Orthorhombic Cr2PdB2 from first principles

Cr2PdB2 was modelled from Cr2NiB2 (Immm; itself a constructed crystal) by replacing Ni by Pd.

Method
r2SCAN: meta-GGA DFT (our DFT code), gave the structure
HSE06: hybrid DFT (our DFT code), at the r2SCAN geometry
PBEsol: plane-wave DFT (our DFT code), relaxed for itself
RPA@r2SCAN: random-phase approximation (VASP), at the r2SCAN geometry

Computing times, on virtual CPUs of a shared Intel Xeon server
Method | k-points | One run
r2SCAN (our DFT code) | 15×15×15 | 3.7 min on 1 CPU
r2SCAN (VASP) | 15×15×15 | not given
PBEsol (our DFT code) | 15×15×15 | 2.2 min on 1 CPU
r2SCAN-L (VASP) | 15×15×15 | not given
HSE06 (our DFT code) | 12×12×12 | 61 s on 8 CPUs
HSEsol (our DFT code) | 12×12×12 | 47 s on 8 CPUs
RPA@r2SCAN (VASP) | n/a | not given
PBEsol+DMFT (w2dynamics) | 14×14×14 | not given
One run is the wall time to compute the 5-atom cell from scratch, at fixed geometry with those k-points, plus any analysis of its bands, orbitals and charges, which differs between methods. The RPA's time for a cell covers about twenty starts of its program, on the primitive cell and several k-meshes, which count as one run. DMFT's k-points and times are for primitive cells, which can have fewer atoms, and one run covers its bands and all the iterations of its loop.

A machine-learned potential finds that this structure, once disturbed, distorts and gains at least 15 meV per atom. The properties listed below are for a state without spin. A further run found that under PBEsol a magnetic state lies lower, so the missing moment comes from the set-up and isn't that functional's prediction. Bulk Cr2PdB2 was computed without spin, since parallel spins gain little or nothing in it. At its relaxed geometry under PBEsol, an antiparallel start keeps its moments and ends about 20 meV per magnetic atom lower, so the moment, gap and stability given are not the ground state's. The RPA's numerical error is about 5 meV per atom in a crystal with a clear gap and 15 in one without, or at times three times that, so it doesn't resolve smaller differences. Its formation energies count from magnetic elements whose own energies can be 0.1 to 0.2 eV per atom off. HSE06 tends to make a metal's bands too wide and its moments too large, so a GGA is often nearer to measurement. The density of states is a broadened average over interpolated bands, and can be 20% or more from the value at the Fermi level itself.

Properties
Property | Method and value
Formation energy (eV/atom) | r2SCAN gives −0.011, PBEsol gives −0.178, RPA@r2SCAN gives −0.151
Volume per atom (Å³) | r2SCAN gives 9.88, PBEsol gives 9.75
Density of states at E_F (states/eV per atom) | r2SCAN gives 0.60, HSE06 gives 0.34, PBEsol gives 0.66
Highest phonon at Γ (cm⁻¹) | PBEsol gives 928

It has no band gap in r2SCAN, and the states at the Fermi level are mainly Cr d. It has none in HSE06 or HSEsol either. Dynamical mean-field theory (PBEsol+DMFT in w2dynamics; U = 4.5 eV and J = 0.7 eV on Cr d; U = 5.1 eV and J = 0.7 eV on Pd d) describes the paramagnet at 600 K. Such results depend on U and J. The paramagnet is a Fermi liquid. It has a mass enhancement of 1.4 and no large unscreened d moment.

Stability
At 0 K, PBEsol finds it unstable against strain.

Structure
{"space_group": "Immm (No. 71)", "abc_angstrom": [3.093, 4.67, 6.843], "angles": [90, 90, 90], "sites": [["B", "4g", 0, 0.3192, 0], ["Cr", "4i", 0, 0, 0.3127], ["Pd", "2b", 0.5, 0, 0]]}